Relaxed structures: In0.5Al0.1875Ga0.3125As/AlAs0.125Sb0.875 on InP(001)

Each layer is strained to the substrate's lattice, and an alloy is one quasirandom cell.

A superlattice of the two layers (Al28As28Ga6In14Sb20), relaxed in r2SCAN:
96
Lattice="8.3226 0 0 0 8.3226 0 0 0 36.4632" pbc="T T T"
Ga 4.149 4.099 0.586
In 4.179 0.066 0.671
In 0.004 4.169 0.718
In 8.291 8.31 0.775
As 2.219 4.134 2.102
As 6.099 4.229 2.132
As 2.103 0.017 2.244
As 6.204 8.24 2.326
In 6.2 2.13 3.73
In 2.147 6.196 3.713
Al 6.18 6.184 3.665
In 2.13 2.12 3.759
As 8.208 6.119 5.077
As 8.318 2.188 5.247
As 4.285 6.229 5.239
As 4.174 2.078 5.374
Ga 8.285 4.202 6.62
In 8.286 8.27 6.62
Ga 4.196 4.191 6.652
Ga 4.205 8.28 6.659
As 2.076 4.273 7.941
As 6.245 4.173 8.05
As 2.185 8.212 8.049
As 6.143 8.319 8.16
Al 2.118 6.203 9.449
In 2.116 2.12 9.453
Ga 6.207 2.123 9.456
Al 6.215 6.21 9.457
As 0.002 6.232 10.723
As 8.212 2.085 10.848
As 4.172 6.121 10.849
As 4.276 2.195 10.972
In 8.277 8.277 12.347
Ga 4.218 4.205 12.404
In 8.272 4.201 12.373
In 4.204 8.28 12.357
As 2.172 4.172 13.766
As 2.074 8.316 13.841
As 6.158 4.282 13.952
As 6.246 8.194 13.983
In 2.101 2.103 15.351
In 6.228 2.07 15.4
In 2.083 6.223 15.383
Al 6.234 6.249 15.459
As 0.026 2.071 16.942
As 8.25 6.249 16.919
As 4.23 6.265 16.905
As 4.141 2.061 16.973
Al 4.17 4.178 18.228
Al 0.084 0.011 18.318
Al 8.314 4.152 18.255
Al 4.084 8.309 18.316
As 2.094 0.014 19.789
Sb 6.235 0.025 19.83
Sb 6.225 4.128 19.842
Sb 2.096 4.159 19.816
Al 2.171 1.981 21.329
Al 2.085 6.357 21.261
Al 6.243 6.242 21.37
Al 6.132 2.07 21.471
Sb 0.026 2.064 22.893
As 4.117 2.06 22.892
Sb 0.032 6.258 22.904
Sb 4.133 6.255 22.907
Al 4.153 0.103 24.399
Al 4.138 4.052 24.38
Al 0.001 0.004 24.501
Al 0.018 4.156 24.478
Sb 2.105 0.013 26.045
Sb 6.212 0.016 26.036
Sb 2.104 4.147 26.049
Sb 6.217 4.148 26.039
Al 2.078 2.077 27.644
Al 2.092 6.245 27.629
Al 6.228 6.261 27.645
Al 6.246 2.065 27.66
Sb 0.015 2.047 29.249
Sb 4.149 2.057 29.235
Sb 4.145 6.275 29.246
Sb 0.014 6.279 29.258
Al 0.006 4.145 30.803
Al 4.157 4.161 30.777
Al 0.108 0.024 30.935
Al 4.06 0.012 30.882
Sb 6.212 0.034 32.397
As 2.12 0.05 32.408
Sb 2.098 4.137 32.386
Sb 6.227 4.129 32.371
Al 2.107 6.349 33.817
Al 6.233 6.232 33.917
Al 2.198 2.005 33.968
Al 6.107 2.093 34.037
Sb 0 2.054 35.431
Sb 0.036 6.268 35.405
As 4.144 2.144 35.516
Sb 4.14 6.187 35.47
